Relaxed surfaces of TiSe4SnCdBr2 (P3m1)

Miller indices refer to the conventional cell with roughly a = 3.8 Å, c = 19.0 Å. A slab's termination, or an adsorbate's site, needn't be the most stable one. Unless it was free, the lattice is the bulk crystal's, which may come from another functional.

A (0001) slab (2 Br, 1 Cd, 4 Se, 1 Sn and 1 Ti atoms), relaxed in r2SCAN+rVV10 with the first 3 atoms held:
9
Lattice="3.7637 0 0 -1.8819 3.2595 0 0 0 30.3768" pbc="T T F"
Se 1.882 1.086 13.261
Sn 0 0 14.857
Se 0 2.173 16.452
Se 1.882 1.086 7.349
Ti 0 0 8.779
Se 0 2.173 10.209
Br 1.882 1.086 19.676
Cd 0 0 21.352
Br 0 2.173 23.028

A (11-20) slab (12 Br, 6 Cd, 24 Se, 6 Sn and 6 Ti atoms), relaxed in r2SCAN+rVV10 with the first 18 atoms held:
54
Lattice="6.519 0 0 0 18.838 0 0 0 24.1094" pbc="T T F"
Se 2.173 1.422 11.114
Se 4.346 4.473 11.114
Sn 0 6.07 11.114
Se 2.173 7.665 11.114
Br 4.346 10.889 11.114
Cd 0 12.564 11.114
Br 2.173 14.239 11.114
Se 4.346 17.4 11.114
Ti 0 18.829 11.114
Se 5.432 1.422 12.996
Se 1.086 4.473 12.996
Sn 3.259 6.07 12.996
Se 5.432 7.665 12.996
Br 1.086 10.889 12.996
Cd 3.259 12.564 12.996
Br 5.432 14.239 12.996
Se 1.086 17.4 12.996
Ti 3.259 18.829 12.996
Br 4.47 11.107 6.891
Br 2.029 14.004 6.898
Se 2.003 7.414 7.036
Se 4.512 4.685 7.051
Se 1.977 1.227 7.349
Cd 6.514 12.546 7.34
Se 4.556 17.634 7.326
Sn 6.515 6.057 7.619
Ti 0.013 18.835 7.93
Cd 3.252 12.557 8.98
Sn 3.257 6.065 9.057
Br 5.362 14.232 9.15
Ti 3.272 18.827 9.126
Se 5.353 7.73 9.235
Br 1.148 10.877 9.159
Se 1.16 4.403 9.252
Se 5.388 1.533 9.39
Se 1.147 17.289 9.385
Se 2.128 1.533 14.719
Se 4.406 17.289 14.724
Se 4.42 4.403 14.857
Se 2.093 7.73 14.875
Br 4.407 10.877 14.951
Br 2.102 14.232 14.96
Ti 0.012 18.827 14.983
Sn 6.517 6.065 15.053
Cd 6.512 12.557 15.129
Ti 3.272 18.835 16.179
Sn 3.255 6.057 16.491
Se 5.236 1.227 16.76
Cd 3.255 12.546 16.769
Se 1.296 17.634 16.784
Se 1.253 4.685 17.059
Se 5.263 7.414 17.073
Br 1.21 11.107 17.218
Br 5.288 14.004 17.211

A (0001) slab (2 Br, 1 Cd, 4 Se, 1 Sn and 1 Ti atoms), relaxed in r2SCAN+rVV10 with the first 3 atoms held:
9
Lattice="3.7637 0 0 -1.8819 3.2595 0 0 0 30.3141" pbc="T T F"
Se 1.882 1.086 13.862
Ti 0 0 15.29
Se 0 2.173 16.721
Br 1.882 1.086 7.35
Cd 0 0 9.026
Br 0 2.173 10.701
Se 1.882 1.086 19.773
Sn 0 0 21.369
Se 0 2.173 22.964

A (01-16) slab (10 Br, 5 Cd, 20 Se, 5 Sn and 5 Ti atoms), relaxed in r2SCAN+rVV10 with the first 11 atoms held:
45
Lattice="3.7637 0 0 0 27.1541 0 0 0 24.7485" pbc="T T F"
Se 0 27.127 10.615
Br 1.882 15.356 11.873
Se 1.882 6.1 12.085
Se 1.882 24.228 12.059
Cd 0 13.412 12.325
Ti 0 22.453 12.336
Sn 0 4.211 12.48
Se 1.882 20.679 12.611
Br 1.882 11.467 12.778
Se 1.882 2.321 12.876
Br 0 17.704 14.134
Br 1.882 10.103 7.274
Se 1.882 1.273 7.507
Br 1.882 6.322 7.555
Se 1.882 19.939 7.641
Se 1.882 16.588 7.846
Se 1.882 24.767 7.757
Cd 0 8.144 7.852
Sn 0 26.511 8.07
Ti 0 18.138 8.174
Br 0 12.795 9.57
Se 0 3.747 9.794
Se 0 22.125 9.809
Cd 1.882 10.865 9.99
Ti 1.882 20.402 10.085
Sn 1.882 1.874 10.164
Br 0 8.903 10.477
Se 0 18.57 10.531
Se 0 26.375 14.123
Se 0 8.509 14.237
Ti 1.882 24.542 14.57
Cd 1.882 15.794 14.708
Sn 1.882 6.61 14.766
Se 0 22.829 14.856
Br 0 13.878 15.106
Se 0 4.73 15.163
Ti 0 26.816 16.478
Cd 0 18.546 16.735
Se 1.882 1.223 16.782
Sn 0 9.183 16.77
Br 1.882 20.368 17.021
Se 1.882 25.023 17.019
Se 1.882 10.92 17.085
Se 1.882 7.277 17.387
Br 1.882 16.603 17.391

A (10-16) slab (10 Br, 5 Cd, 20 Se, 5 Sn and 5 Ti atoms), relaxed in r2SCAN+rVV10 with the first 19 atoms held:
45
Lattice="3.7637 0 0 0 27.1541 0 0 0 27.7635" pbc="T T F"
Cd 0 8.717 11.67
Ti 0 17.758 11.659
Se 0 23.997 11.873
Br 0 5.989 11.97
Se 0 15.202 12.138
Se 1.882 17.968 13.443
Se 1.882 26.994 13.417
Br 1.882 9.096 13.63
Sn 1.882 24.322 13.776
Cd 1.882 6.369 13.931
Ti 1.882 15.41 13.92
Se 1.882 21.65 14.134
Br 1.882 3.641 14.232
Se 1.882 12.854 14.399
Se 0 15.62 15.705
Se 0 24.646 15.678
Br 0 6.748 15.891
Sn 0 21.975 16.037
Cd 0 4.021 16.192
Se 0 2.335 7.485
Br 0 11.899 7.574
Se 0 20.083 7.933
Sn 1.882 1.818 9.165
Cd 1.882 11.283 9.302
Ti 1.882 19.665 9.448
Br 1.882 8.544 9.646
Se 1.882 26.367 9.564
Se 1.882 17.287 9.863
Se 0 2.221 11.128
Br 0 11.527 11.326
Se 0 20.189 11.259
Sn 0 26.7 11.503
Ti 0 13.115 16.087
Se 0 19.284 16.384
Se 0 10.674 16.533
Br 0 1.211 16.554
Se 1.882 13.574 17.922
Se 1.882 22.278 17.979
Br 1.882 4.204 18.216
Ti 1.882 11.205 18.335
Sn 1.882 19.661 18.348
Cd 1.882 1.474 18.581
Se 0 10.788 19.853
Se 0 19.137 20.026
Br 0 0.865 20.31
